Relaxed structures: I4/m Ta4N5(001) on Fm-3m TiN(100)

1 cell of Ta4N5(001) on 5 of TiN(100), with [010] along [01-3]; the film is strained by −2.3% and −2.3% in the plane and +1.3% along its normal. The learned potential PET-MAD placed the film on the substrate, for up to three pairs of terminations. DFT then relaxed up to 6 Å on each side of the interface, with the rest of the substrate held and the rest of the film rigid, and the same atoms of each slab alone.

The interface (60 N, 24 Ta and 30 Ti atoms), relaxed in r2SCAN+rVV10:
114
Lattice="2.9929 5.9858 0 -5.9858 2.9929 0 0 0 38.4" pbc="T T F"
N -5.984 2.993 7.312
N -2.991 2.993 7.312
N 0.001 2.993 7.312
N -2.991 5.985 7.312
N 0.001 5.985 7.312
Ti -1.496 1.494 7.495
Ti -4.489 4.487 7.495
Ti -1.496 4.487 7.495
Ti 1.497 4.487 7.495
Ti -1.496 7.48 7.495
N -1.497 1.495 9.475
Ti -2.995 2.991 9.495
Ti -0.002 2.991 9.495
N -4.49 4.488 9.475
N -1.497 4.488 9.475
N 1.496 4.488 9.475
Ti -2.995 5.984 9.495
Ti -0.002 5.984 9.495
Ti 2.991 5.984 9.495
N -1.497 7.481 9.475
Ti -1.499 1.496 11.576
N -2.993 2.992 11.605
N 0 2.992 11.605
Ti -4.492 4.489 11.576
Ti -1.499 4.489 11.576
Ti 1.494 4.489 11.576
N -2.993 5.984 11.605
N 0 5.985 11.605
N 2.992 5.984 11.605
Ti -1.499 7.482 11.576
N -1.499 1.497 13.702
Ti -2.995 2.992 13.714
Ti 0 2.993 13.718
N -4.491 4.488 13.702
N -1.499 4.489 13.701
N 1.494 4.489 13.673
Ti -2.996 5.987 13.718
Ti -0.001 5.983 13.718
Ti 2.989 5.984 13.718
N -1.497 7.482 13.701
Ti -1.503 1.501 15.838
N -2.995 2.992 15.794
N 0.002 2.993 15.822
Ti -4.487 4.484 15.838
Ti -1.503 4.485 15.836
Ti 1.494 4.489 15.759
N -2.996 5.989 15.822
N -0.002 5.981 15.822
N 2.986 5.985 15.822
Ti -1.494 7.486 15.836
N -1.5 1.509 17.946
Ti -2.995 2.992 17.883
Ti 0.075 3.037 17.918
N -4.49 4.475 17.946
N -1.512 4.486 17.945
N 1.494 4.489 17.88
Ti 0.043 5.908 17.916
Ti 2.914 5.941 17.917
Ti -3.039 6.063 17.917
N -1.485 7.484 17.946
N -0.033 0.035 20.073
Ta -1.568 1.451 20.076
N -2.995 2.992 20.06
N 0.029 2.956 20.073
Ta -1.452 4.422 20.078
Ta -4.421 4.533 20.076
N -2.96 6.016 20.071
N -0.037 5.953 20.071
Ta -1.545 7.548 20.079
N -1.451 1.551 22.205
N -4.539 4.433 22.205
N -1.554 4.535 22.205
N 1.494 4.488 22.229
N -1.443 7.435 22.205
Ta 0.009 3.097 22.261
Ta -3.099 5.992 22.262
Ta 0.102 5.977 22.262
Ta -3.006 8.873 22.261
Ta -1.602 1.507 24.321
Ta -1.508 4.388 24.321
Ta -4.388 4.476 24.322
Ta -1.49 7.582 24.321
N -0.046 0.045 24.418
N 0.043 2.946 24.416
N -2.995 2.992 24.363
N -0.046 5.94 24.417
N -2.951 6.03 24.417
N -1.455 1.54 26.512
Ta 0 3.086 26.539
N -4.536 4.449 26.515
N -1.533 4.539 26.516
N 1.496 4.488 26.505
Ta -3.093 5.985 26.543
Ta 0.097 5.983 26.541
N -1.464 7.436 26.512
Ta -2.999 8.883 26.544
N -2.993 2.99 28.617
Ta -1.572 1.532 28.688
N 0.065 3.009 28.678
Ta -4.415 4.447 28.688
Ta -1.539 4.413 28.69
N 0.016 5.916 28.679
N 2.925 5.968 28.68
N -3.011 6.054 28.68
Ta -1.459 7.553 28.689
Ta -0.073 3.04 30.677
Ta -3.044 5.905 30.681
Ta 0.052 6.059 30.677
Ta -2.915 8.922 30.678
N -1.427 1.482 30.913
N -4.559 4.499 30.921
N -1.481 4.552 30.913
N -1.504 7.407 30.919
N 1.496 4.487 31.09

The strained slab of I4/m Ta4N5(001) alone (30 N and 24 Ta atoms), relaxed in r2SCAN+rVV10:
54
Lattice="2.9929 5.9858 0 -5.9858 2.9929 0 0 0 25.6" pbc="T T F"
N -2.993 3.001 7.139
N -0.007 0.084 7.378
N 0.007 2.924 7.377
N -2.917 6.001 7.377
N -0.076 5.987 7.377
Ta -1.57 1.431 7.572
Ta -1.423 4.424 7.572
Ta -4.416 4.571 7.573
Ta -1.57 7.563 7.572
N -1.491 1.564 9.56
Ta 0.038 3.096 9.614
N -4.496 4.437 9.56
N -1.559 4.502 9.56
N 1.496 4.497 9.612
Ta -3.088 6.032 9.614
Ta 0.093 5.955 9.615
N -1.435 7.485 9.559
Ta -3.033 8.89 9.613
Ta -1.597 1.524 11.664
N -2.993 3.001 11.733
Ta -1.516 4.399 11.662
Ta -4.388 4.477 11.664
Ta -1.477 7.589 11.663
N -0.031 0.049 11.786
N 0.033 2.961 11.784
N -2.953 6.027 11.786
N -0.039 5.96 11.786
N -1.453 1.549 13.866
Ta 0.002 3.095 13.892
N -4.535 4.458 13.869
N -1.531 4.548 13.869
N 1.498 4.497 13.859
Ta -3.091 5.994 13.897
Ta 0.099 5.992 13.895
N -1.462 7.445 13.866
Ta -2.997 8.892 13.898
Ta -1.57 1.541 16.041
N -2.991 2.999 15.971
N 0.067 3.018 16.032
Ta -1.537 4.422 16.043
Ta -4.413 4.456 16.042
N 0.017 5.925 16.033
N 2.927 5.977 16.034
N -3.009 6.063 16.034
Ta -1.457 7.562 16.043
Ta -0.071 3.049 18.031
Ta -3.042 5.914 18.035
Ta 0.054 6.068 18.031
Ta -2.913 8.931 18.032
N -1.425 1.491 18.266
N -4.557 4.508 18.274
N -1.479 4.561 18.267
N -1.502 7.416 18.273
N 1.498 4.496 18.444
